Relaxed point defects in LaAl2 (Fd-3m)

Each is one defect in a periodic cell, named by the atoms that it adds and removes. Nearby atoms may have rearranged, and its site needn't be the most stable one. Unless it was free, the lattice is the bulk crystal's, which may come from another functional.

One interstitial H atom (Al8HLa4), relaxed in r2SCAN with the lattice free:
13
Lattice="4.0651 -4.0767 -0.0147 4.0937 4.1053 -0.0068 -0.0215 0.008 8.15" pbc="T T T"
H 3.339 1.376 0.666
La 1.088 1.032 1.031
Al 6.163 0.055 2.017
Al 4.19 2.143 2.101
La 3.139 -1.031 3.069
Al 0.071 0.036 4.089
Al 2.127 2.072 4.066
La 5.172 1.053 5.071
Al 4.14 -2.045 6.078
Al 2.111 0.004 6.086
La 3.169 3.065 7.144
Al 2.116 -2.03 8.136
Al 4.179 -0.054 8.061
